Relaxed structures: amorphous Ge16As8Se76

A learned potential made each cell by melting and quenching, and DFT then relaxed it at 0 K.

A cell of the glass, with its volume free (8 As, 16 Ge and 76 Se atoms), relaxed in r2SCAN+rVV10:
100
Lattice="14.4379 0 0 0 14.4379 0 0 0 14.4379" pbc="T T T"
Se 7.542 4.175 0.32
Se 9.53 11.121 0.775
Se 6.215 2.385 1.035
Se 2.035 1.245 1.126
As 3.041 7.922 1.356
Se 3.366 4.802 1.531
As 7.91 12.801 1.505
As 12.214 7.415 1.714
Se 3.114 10.332 1.925
Se 13.906 10.673 2.114
Se 14.093 4.192 2.203
Se 9.838 7.218 2.233
Ge 1.793 3.198 2.473
Se 10.479 3.303 2.562
As 6.622 6.132 2.87
Se 6.41 11.66 3.001
Se 12.754 0.512 3.065
Se 1.341 7.376 3.052
Se 12.202 9.405 3.102
Ge 1.304 9.715 3.29
Se 4.824 4.596 3.441
Ge 12.625 2.842 3.522
Se 5.76 8.225 3.627
Ge 10.025 5.353 3.667
Se 9.193 14.201 3.81
Se 5.184 0.59 3.973
Ge 6.948 13.484 4.416
Se 1.479 13.606 4.453
Se 2.282 2.682 4.714
Se 7.892 5.299 4.754
Ge 13.642 13.975 5.037
Se 11.886 5.766 5.098
Se 6.252 2.243 5.247
Se 9.129 10.739 5.261
Se 12.752 11.824 5.501
Se 1.76 4.901 5.554
Se 1.485 10.284 5.593
Se 4.705 7.932 5.729
Se 12.473 3.577 5.794
Se 10.039 0.133 5.993
Ge 10.59 12.269 6.365
As 0.911 8.127 6.476
Se 5.255 10.05 6.558
Se 2.114 13.321 6.735
Se 6.846 13.137 6.77
Se 13.529 0.823 7.072
Ge 6.516 0.994 7.249
Se 1.437 0.975 7.501
Se 9.694 7.579 7.484
Ge 8.891 9.856 7.453
Se 13.366 8.62 7.708
Se 1.35 4.498 7.768
Se 7.747 6.48 8.138
Se 8.129 2.459 8.344
Se 3.749 4.693 8.335
Se 2.479 7.996 8.332
Se 6.685 9.898 8.409
Se 10.355 11.387 8.598
Se 4.589 1.294 8.662
As 14.099 10.539 8.96
Se 9.934 1.237 9.18
Se 3.309 11.596 9.376
As 1.85 9.646 9.894
Se 10.7 4.917 10.045
Se 7.123 12.956 10.058
Se 7.644 7.193 10.401
Se 0.422 13.916 10.391
Ge 5.484 0.19 10.516
Se 13.975 2.593 10.646
Se 4.12 4.407 10.569
As 11.341 7.216 10.679
Ge 8.641 0.161 10.85
Se 13.666 6.579 10.941
Se 13.266 9.803 11.145
Ge 2.373 12.802 11.171
Ge 12.671 4.462 11.289
Se 4.374 7.132 11.393
Se 6.992 1.805 11.666
Se 8.007 5.266 11.71
Se 12.095 11.657 11.942
Se 4.483 9.502 12.128
Se 3.904 14.301 12.197
Ge 13.992 13.038 12.412
Se 2.458 6.247 12.638
Se 9.87 13.707 12.662
Ge 13.966 2.257 13.022
Se 10.541 7.005 13.029
Se 8.747 10.456 13.132
Se 1.45 11.744 13.089
Se 6.106 5.43 13.249
Se 1.842 2.515 13.604
Se 12.409 3.978 13.594
Se 7.618 8.46 13.648
Se 13.14 0.215 13.919
Se 1.561 8.003 13.854
Ge 7.183 0.859 13.979
Se 9.562 1.086 14.108
Se 11.878 8.643 14.094
Se 6.376 13.081 14.118
Se 5.519 9.386 14.224

A cell of the glass, with its volume free (8 As, 16 Ge and 76 Se atoms), relaxed in r2SCAN+rVV10:
100
Lattice="14.5369 0 0 0 14.5369 0 0 0 14.5369" pbc="T T T"
Se 5.413 3.349 0.012
Ge 4.049 1.413 0.331
Se 2.128 7.444 0.812
Se 3.93 4.611 1.343
Se 8.254 4.409 1.475
Se 14.007 4.696 1.516
Se 5.301 10.346 1.451
Se 10.749 9.2 1.556
Se 10.189 5.734 1.772
Se 5.561 8.046 1.806
Se 7.491 11.076 1.778
Se 13.429 11.875 1.828
As 8.322 0.625 2.289
Se 13.647 1.136 2.265
As 1.272 2.151 2.314
Se 1.114 11.256 2.306
Se 12.543 3.261 2.57
Se 10.553 14.411 2.642
Se 4.423 1.097 2.689
As 9.296 7.708 2.846
Se 13.896 8.191 3.041
Ge 12.427 10.064 3.017
Se 2.325 0.166 3.19
Se 7.997 2.839 3.231
Se 5.707 5.529 4.008
Se 7.142 14.3 4.241
Se 1.29 11.195 4.649
Se 2.955 7.925 4.792
Ge 0.756 8.862 4.834
Se 0.484 5.085 4.9
Se 4.082 4.188 5.038
Se 10.506 7.834 4.999
Ge 10.712 14.412 5.003
Se 11.489 5.714 5.121
Se 7.78 5.584 5.156
Se 5.873 10.31 5.183
Se 11.702 10.837 5.195
Se 10.994 2.198 5.516
Se 12.584 12.99 5.512
Ge 2.54 5.829 5.84
Se 8.047 9.685 5.83
Se 8.712 13.403 5.769
Ge 13.476 6.195 6.328
Se 3.482 0.174 6.413
Ge 7.661 7.438 6.675
Se 0.834 2.549 6.942
Se 14.104 8.4 6.85
As 7.743 1.966 7.194
Ge 5.06 9.638 7.302
Se 1.611 13.51 7.265
Se 5.473 7.323 7.538
Se 10.052 2.592 7.62
Se 5.297 14.007 7.64
Se 6.462 3.985 7.809
Se 2.777 9.912 7.831
Se 2.436 5.894 8.222
Se 9.402 7.264 8.29
Ge 0.712 0.781 8.506
Ge 0.727 4.272 8.548
Se 13.089 5.212 8.458
Se 13.644 11.72 8.734
Se 12.907 0.747 8.958
Se 4.658 2.971 8.983
Se 6.071 10.842 9.105
Se 7.815 1.059 9.41
As 5.472 0.835 9.702
As 8.648 5.521 9.784
Ge 3.805 10.688 9.829
Se 0.031 10.081 10.169
Ge 12.719 13.309 10.251
Se 2.006 1.402 10.441
Se 10.382 12.977 10.517
Se 2.917 12.719 10.663
Se 0.817 3.407 10.768
Se 6.85 6.682 11.027
Se 7.801 8.772 11.259
Se 11.011 2.449 11.378
Se 10.405 5.934 11.42
Se 2.046 7.778 11.42
Se 4.079 8.925 11.416
Ge 1.014 11.665 11.656
Se 13.985 13.325 12.26
Se 9.577 4.026 12.476
Se 13.939 5.931 12.511
Se 6.812 11.721 12.572
Se 7.996 0.681 12.664
Ge 10.038 13.972 12.663
Se 11.719 1.086 13.132
Se 9.155 8.718 13.247
Se 13.33 8.102 13.29
Se 4.519 14.198 13.362
Ge 1.117 8.549 13.504
Se 1.761 10.808 13.747
Se 12.908 4.445 13.926
As 3.54 6.055 13.994
As 6.754 13.65 14.048
Ge 8.395 10.819 14.084
Se 5.73 7.188 14.178
Se 10.263 12.327 14.356
Se 1.762 1.784 14.48

A cell of the glass, with its volume free (8 As, 16 Ge and 76 Se atoms), relaxed in r2SCAN+rVV10:
100
Lattice="14.5049 0 0 0 14.5049 0 0 0 14.5049" pbc="T T T"
Se 7.989 12.625 0.02
Se 1.908 1.358 0.135
Se 11.062 6.716 0.113
Se 12.572 9.896 0.086
Se 6.024 5.556 0.478
Se 1.92 5.002 0.67
Se 6.295 0.489 1.211
Se 11.88 4.855 1.249
Se 11.356 11.6 1.17
Se 4.854 2.32 1.299
Ge 5.753 10.096 1.342
Se 1.179 3.026 1.645
Se 9.234 2.243 1.682
Se 13.008 0.48 1.833
Se 4.364 8.317 2.078
Se 8.032 9.843 2.093
Se 4.549 11.952 2.304
Se 1.065 10.364 2.704
Se 8.049 7.595 2.764
As 7.694 1.069 3.123
Se 13.325 13.074 3.118
As 10.541 4.932 3.249
Ge 3.349 10.129 3.256
Se 9.04 13.55 3.319
Se 10.785 2.566 3.425
Se 6.691 4.437 3.531
Se 13.218 7.163 3.484
Se 4.442 4.914 3.975
Se 3.593 0.911 4.204
Se 12.505 9.16 4.527
As 0.818 13.482 4.475
Se 12.358 5.456 4.815
Ge 0.221 9.909 4.879
Se 8.575 7.525 5.096
Ge 3.999 2.897 5.208
Se 14.261 0.912 5.337
Se 6.124 11.668 5.294
Se 1.785 8.284 5.7
Se 3.501 9.927 5.652
Ge 8.742 13.542 5.683
As 7.586 4.352 5.751
Se 6.413 13.921 6.005
Se 14.428 11.894 6.125
Se 10.172 0.791 6.441
Se 6.866 6.612 6.408
Se 9.426 11.412 6.549
Se 6.031 2.732 6.605
Se 2.239 3.667 6.677
Ge 1.327 1.51 7.006
Se 7.239 10.596 7.042
Se 3.018 14.381 7.394
Se 10.754 8.404 7.636
Se 8.897 1.716 8.164
Se 14.041 6.531 8.215
Se 14.351 8.894 8.323
Se 13.186 3.258 8.423
As 14.307 1.222 8.921
Se 10.158 4.972 8.944
Ge 11.761 6.699 8.969
Se 8.941 8.562 9.087
Se 6.491 4.345 9.209
Se 3.276 6.006 9.221
Se 3.224 10.021 9.293
Se 5.945 0.515 9.743
Ge 2.536 14.267 9.745
Se 5.359 9.275 9.877
Ge 11.407 3.244 10.024
Se 10.057 1.282 10.173
Se 11.812 11.25 10.216
Se 0.906 12.488 10.181
Ge 13.2 9.329 10.374
Se 1.511 1.74 10.555
Ge 9.674 10.236 10.645
Ge 4.787 7.07 10.684
Se 8.011 11.951 10.715
As 1.676 6.876 10.832
Ge 5.963 2.652 10.855
Se 6.873 5.942 10.918
Se 4.445 13.828 11.109
Se 11.998 7.501 11.229
As 2.434 11.046 11.3
Se 0.696 4.828 11.668
Se 4.059 3.355 12.059
Se 0.443 9.611 12.153
Se 12.12 3.681 12.271
Se 12.996 0.132 12.469
Se 3.336 7.361 12.542
Se 7.532 2.578 12.676
Se 9.383 9.401 12.853
Ge 7.627 10.998 12.861
Se 11.386 1.664 13.229
As 13.692 11.495 13.168
Se 9.372 5.711 13.309
Se 5.503 10.106 13.435
Ge 5.662 3.487 13.833
Se 0.184 5.745 13.753
Se 7.464 7.015 13.812
Se 10.268 12.936 14.093
Ge 14.421 0.089 14.44
Se 0.995 12.46 14.406

A cell of the glass, with its volume free (8 As, 16 Ge and 76 Se atoms), relaxed in r2SCAN+rVV10:
100
Lattice="14.5116 0 0 0 14.5116 0 0 0 14.5116" pbc="T T T"
Se 14.224 0.095 0.101
Se 1.883 1.05 0.064
Se 12.766 6.588 0.123
Se 9.041 5.265 0.22
Se 8.486 8.909 0.303
Ge 8.396 2.974 0.527
Ge 0.212 12.297 0.468
Se 2.844 8.604 0.561
Se 2.462 4.647 0.736
Se 4.905 9.74 0.687
Se 6.059 2.622 0.856
Se 13.674 3.269 1.277
Ge 3.766 6.527 1.3
Se 11.389 13.734 1.273
Ge 11.043 5.64 1.49
Se 14.079 7.093 2.055
Ge 0.602 4.927 2.191
As 8.027 10.276 2.296
Se 9.172 1.894 2.48
As 7.968 6.824 2.645
Se 14.278 11.371 2.607
Ge 6.863 1.334 2.694
Se 11.934 3.794 2.731
Se 10.423 10.449 2.805
Se 6.27 13.562 2.837
Se 10.322 7.175 3.131
Se 10.557 12.729 3.278
Se 2.389 14.119 3.451
Se 4.305 6.696 3.588
Se 13.243 0.679 3.944
Ge 0.201 13.296 3.898
Se 7.265 4.914 4.022
Se 7.358 8.71 4.002
Se 4.01 10.567 4.126
As 2.757 8.449 4.194
Se 2.879 3.267 4.534
Se 0.895 4.565 4.526
Se 5.934 1.972 4.772
As 5.464 14.114 5.064
Se 2.342 1.116 5.273
Se 12.195 8.923 5.598
Se 7.709 11.437 5.836
Se 10.388 5.145 5.895
As 10.165 1.834 5.988
Se 14.361 12.519 6.125
Ge 13.179 0.046 6.233
Se 6.637 5.611 6.174
Se 14.005 7.627 6.359
Ge 4.36 10.176 6.416
Se 3.267 8.073 6.541
Se 7.432 13.673 6.475
Se 11.853 3.461 6.637
Se 10.984 14.329 7.102
Se 10.63 8.513 7.246
Ge 8.523 4.671 7.308
Se 6.572 10.022 7.33
Se 14.371 1.692 7.485
Se 3.23 11.959 7.54
Se 8.528 2.323 7.708
Se 0.094 8.741 8.346
Se 11.421 10.259 8.714
Se 13.761 5.1 9.031
As 4.886 12.335 9.244
Se 9.593 11.524 9.359
Se 13.066 13.243 9.443
Se 4.019 0.066 9.535
Se 5.121 3.597 9.465
Se 8.428 5.589 9.516
Ge 13.481 1.081 9.6
Se 6.063 5.711 9.556
Se 2.864 9.48 9.834
Ge 13.781 7.24 10.022
Se 11.494 2.225 10.16
Se 0.578 12.583 10.506
Se 7.666 14.425 10.519
Se 11.564 7.688 10.8
Se 0.847 1.893 10.851
Ge 12.738 4.113 10.92
Se 2.807 7.495 11.059
Se 3.767 11.253 11.189
Ge 5.518 0.591 11.298
Se 6.393 8.4 11.639
Se 0.003 10.643 11.643
Se 6.922 10.69 11.636
Se 9.255 10.707 11.566
Se 5.04 2.874 11.734
Se 11.265 5.653 12.024
Se 0.648 7.417 11.989
Se 11.061 13.785 12.437
Se 14.3 3.205 12.479
Ge 8.883 0.194 12.562
Se 9.136 2.525 12.858
As 2.555 13.933 12.951
Se 4.978 13.91 13.28
Se 13.227 11.039 13.595
Ge 6.322 8.267 14.008
As 10.245 12.352 14.207
Se 7.988 13.407 14.308
Se 5.644 6.032 14.431
Se 2.477 12.012 14.469

A cell of the glass, with its volume free (8 As, 16 Ge and 76 Se atoms), relaxed in r2SCAN+rVV10:
100
Lattice="14.4581 0 0 0 14.4581 0 0 0 14.4581" pbc="T T T"
Se 3.136 2.86 0.051
Se 5.553 11.047 0.142
Ge 3.185 11.109 0.268
Se 5.26 6.331 0.59
Se 0.69 8.517 0.686
Se 8.907 8.875 0.769
Se 14.17 1.707 1.148
Ge 4.919 4.042 1.139
Se 7.092 3.087 1.338
Se 11.302 9.116 1.262
Se 13.294 12.229 1.353
Se 11.828 1.097 1.517
Ge 1.075 13.027 1.497
Se 4.826 14.432 1.655
Se 8.535 12.418 1.925
Ge 6.135 12.496 1.947
Se 12.454 4.885 2.165
Se 2.408 11.311 2.512
Se 0.971 0.605 2.738
Se 1.624 5.537 2.713
Se 1.699 7.885 2.713
Se 7.907 8.577 2.8
Ge 5.931 1.673 2.875
Se 10.667 5.998 3.196
Se 4.179 3.287 3.302
Se 11.433 8.208 3.378
Ge 8.009 10.848 3.656
Se 11.622 0.853 3.821
As 8.926 2.927 3.899
As 14.002 5.513 3.917
As 11.391 12.887 4.012
Se 5.834 11.655 4.15
Se 7.519 0.998 4.46
Se 7.373 4.706 4.504
Se 13.99 3.244 4.759
Se 14.119 10.366 4.917
Se 13.593 12.663 5.012
Se 2.978 13.394 5.23
Se 5.166 8.55 5.311
Se 9.459 10.693 5.548
Se 1.676 2.972 5.597
Se 3.108 9.581 5.73
Se 9.894 12.966 5.921
Se 10.162 3.091 6.005
Se 4.706 6.309 5.994
Se 4.189 0.752 6.122
Ge 8.665 4.857 6.448
Se 9.373 7.157 6.478
Se 12.094 8.32 6.942
Se 14.155 9.598 7.111
Se 1.813 12.648 7.139
Se 1.329 6.276 7.522
Ge 3.451 10.976 7.677
Se 5.677 11.805 7.705
As 1.446 3.847 7.83
As 3.553 7.064 7.968
Ge 5.157 14.1 7.995
Se 3.801 3.485 8.19
Se 0.158 0.59 8.3
Se 7.182 0.813 8.272
Se 12.243 4.811 8.316
Se 7.764 4.754 8.636
Ge 8.503 7.013 8.695
Se 6.826 8.688 8.885
Se 12.761 1.84 8.998
Ge 12.083 7.066 8.989
Se 11.585 10.721 9.449
Se 4.181 5.354 9.558
Se 12.11 12.975 9.731
Se 2.679 10.096 9.818
Se 0.015 13.249 9.898
Se 3.843 0.001 9.96
As 13.685 3.864 10.025
Se 10.144 7.458 10.354
Se 13.934 7.595 10.428
As 7.289 0.72 10.704
As 5.537 7.942 10.773
Se 10.035 2.713 10.906
Se 8.998 13.477 10.984
Se 4.589 10.163 11.147
Se 5.561 13.581 11.278
Ge 12.188 10.224 11.715
Se 1.766 5.285 12.046
Se 6.53 4.091 12.097
Ge 10.224 0.67 12.176
Se 2.967 3.209 12.227
Se 12.584 3.998 12.184
Se 14.232 11.362 12.217
Se 12.651 7.983 12.377
Se 7.238 8.116 12.454
Se 12.508 0.443 12.814
Ge 8.714 3.409 12.782
Se 10.722 11.341 13.251
Se 14.403 5.077 13.429
Ge 7.024 5.967 13.481
Ge 12.705 12.62 13.551
Se 2.498 9.014 13.745
Se 2.201 13.145 13.858
Se 8.811 1.335 13.975
Se 9.271 5.361 14.055

A cell of the glass, with its volume free (8 As, 16 Ge and 76 Se atoms), relaxed in r2SCAN+rVV10:
100
Lattice="14.4596 0 0 0 14.4596 0 0 0 14.4596" pbc="T T T"
Se 1.997 9.996 0.012
Se 10.989 6.638 0.11
Se 7.62 11.04 0.145
Se 2.539 5.266 0.444
Se 7.671 8.25 0.597
Se 9.682 2.842 0.803
Se 0.242 5.415 0.935
Se 3.807 7.147 0.994
Se 4.448 12.564 1.123
Ge 14.009 0.518 1.16
Se 11.01 12.146 1.233
Se 5.641 10.596 1.445
Se 0.519 12.793 1.407
Se 9.797 8.144 1.545
Se 1.32 2.044 1.595
Se 7.756 5.927 1.69
Se 6.085 4.177 1.778
Ge 8.824 11.869 2.079
Se 8.113 14.065 2.635
Se 0.203 3.799 2.671
Se 12.404 1 2.853
Ge 11.963 13.163 3.175
Se 4.521 6.92 3.252
Se 14.062 12.122 3.494
Se 7.211 3.27 3.63
Se 12.57 9.43 3.597
Se 8.544 10.208 3.789
Se 3.714 2.352 3.88
Se 11.881 7.165 3.907
Se 6.157 13.795 3.888
Se 3.99 9.023 4.106
As 1.532 9.108 4.45
Se 3.054 12.859 4.546
Se 1.273 6.729 4.738
As 1.234 0.053 4.83
As 10.834 4.174 4.779
Ge 10.713 10.467 4.788
Ge 5.375 3.37 5.209
Se 10.246 1.84 5.264
Se 8.368 6.776 5.298
Se 10.968 12.789 5.274
Ge 13.48 6.545 5.55
Se 2.227 2.105 5.702
Se 13.028 4.196 5.825
Se 4.581 5.421 6.13
Se 6.898 13.397 6.113
Se 9.321 4.96 6.485
Se 5.83 11.386 6.717
Ge 2.363 12.049 6.651
Se 1.655 9.781 6.781
Se 8.466 8.457 6.868
Se 10.679 9.303 6.852
Se 0.552 13.569 6.961
Se 5.972 2.291 7.249
Se 9.456 1.894 7.454
Se 13.321 7.518 7.723
Ge 5.346 4.418 8.142
Se 4.193 12.14 8.217
Se 0.121 2.33 8.323
Se 0.66 6.206 8.441
Se 11.138 0.706 8.667
Se 7.312 5.442 8.981
As 8.705 11.154 9
Se 5.089 8.639 9.179
Se 7.76 13.351 9.322
Ge 13.944 4.348 9.412
Se 11.025 11.529 9.527
Se 3.154 0.581 9.589
Se 11.583 4.67 9.591
Se 3.601 4.44 9.74
Se 14.255 13.74 10.092
As 0.997 1.349 10.336
As 9.501 0.215 10.366
Ge 6.536 7.188 10.404
Se 1.536 9.986 10.421
Se 6.53 1.929 10.833
Ge 4.204 2.355 10.761
Se 8.638 8.191 11.014
Ge 3.745 9.298 11.036
Se 7.955 10.417 11.149
Se 12.62 7.541 11.28
Se 10.702 12.892 11.404
Se 14.434 4.254 11.74
As 12.201 5.228 11.845
Se 4.833 11.186 12.037
Se 8.438 4.939 12.213
Se 3.345 7.282 12.187
Ge 14.226 13.375 12.416
Se 5.579 6.542 12.495
Ge 0.581 9.809 12.593
Se 13.204 11.276 12.745
Se 3.469 2.681 13.014
As 6.713 2.684 13.153
Se 13.894 7.854 13.245
Se 1.966 13.827 13.261
Se 12.973 0.647 13.472
Se 8.776 1.463 13.574
Ge 3.235 11.826 13.66
Se 4.907 1.117 14.003
Ge 9.247 5.02 14.341
